Relaxed surfaces of Sn6SiO8 (F-43m)

Miller indices refer to the conventional cell with roughly a = 10.3 Å. A slab's termination, or an adsorbate's site, needn't be the most stable one. Unless it was free, the lattice is the bulk crystal's, which may come from another functional.

A (110) slab (16 O, 2 Si and 12 Sn atoms), relaxed in r2SCAN with the first 11 atoms held:
30
Lattice="7.3241 0 0 0 10.3578 0 0 0 21.4736" pbc="T T F"
Sn 1.897 10.025 6.02
Sn 5.444 10.029 6.01
O 3.633 7.059 6.227
O 0.007 9.165 6.183
O 1.479 1.03 7.609
O 5.834 1.018 7.606
Si 3.664 7.753 7.606
Sn 7.286 7.756 7.737
O 2.356 8.816 7.784
O 5.034 8.751 7.758
Sn 7.317 2.462 7.873
O 3.648 6.869 9.034
O 0.011 9.251 9.217
Sn 2.1 5.153 9.322
Sn 1.793 10.309 9.416
Sn 5.577 10.354 9.453
Sn 5.611 5.038 9.644
O 3.795 4.011 9.74
O 7.264 1.716 9.872
Sn 3.673 7.596 11.105
Sn 3.55 2.531 11.246
O 1.454 3.454 11.193
O 2.185 6.126 11.203
Si 0.051 2.507 11.349
O 6.149 3.671 11.305
O 5.164 6.167 11.376
O 0.029 1.627 12.611
O 3.653 3.99 12.757
Sn 1.766 4.873 12.825
Sn 5.523 4.863 13.021

A (110) slab with H added as an adsorbate (1 H, 16 O, 2 Si and 12 Sn atoms, net moment 1 μB), relaxed in r2SCAN with the first 11 atoms held:
31
Lattice="7.3241 0 0 0 10.3578 0 0 0 21.4736" pbc="T T F"
Sn 1.897 10.025 6.02
Sn 5.444 10.029 6.01
O 3.633 7.059 6.227
O 0.007 9.165 6.183
O 1.479 1.03 7.609
O 5.834 1.018 7.606
Si 3.664 7.753 7.606
Sn 7.286 7.756 7.737
O 2.356 8.816 7.784
O 5.034 8.751 7.758
Sn 7.317 2.462 7.873
O 3.645 6.86 9.016
Sn 2.181 5.207 9.247
O 0.009 9.261 9.213
Sn 1.806 10.318 9.41
Sn 5.538 10.306 9.416
Sn 5.653 5.092 9.833
O 0.008 1.713 9.894
O 3.814 4.097 9.891
O 2.051 6.203 11.099
Sn 3.542 7.681 11.213
Si 7.3 2.569 11.304
O 1.312 3.485 11.413
O 5.967 3.506 11.355
O 5.156 6.342 11.409
Sn 3.809 2.755 11.524
O 7.139 1.514 12.547
H 0.557 0.95 12.767
Sn 1.577 5.11 12.813
O 3.523 4.302 12.904
Sn 4.948 5.755 13.433

A (110) slab (16 O, 2 Si and 12 Sn atoms), relaxed in r2SCAN with the first 11 atoms held:
30
Lattice="7.3241 0 0 0 10.3578 0 0 0 21.4736" pbc="T T F"
Sn 1.897 10.025 6.02
Sn 5.444 10.029 6.01
O 3.633 7.059 6.227
O 0.007 9.165 6.183
O 1.479 1.03 7.609
O 5.834 1.018 7.606
Si 3.664 7.753 7.606
Sn 7.286 7.756 7.737
O 2.356 8.816 7.784
O 5.034 8.751 7.758
Sn 7.317 2.462 7.873
O 3.662 6.874 9.036
O 0.009 9.251 9.218
Sn 5.272 5.16 9.389
Sn 1.789 10.326 9.424
Sn 5.568 10.332 9.436
Sn 1.742 5.046 9.578
O 3.553 4.025 9.724
O 7.287 1.712 9.875
Sn 3.597 7.608 11.096
Sn 3.761 2.55 11.231
O 1.201 3.629 11.25
O 5.871 3.551 11.168
Si 7.236 2.544 11.331
O 2.122 6.153 11.335
O 5.101 6.167 11.25
O 7.189 1.718 12.631
O 3.642 3.995 12.75
Sn 5.52 4.894 12.867
Sn 1.757 4.849 12.966
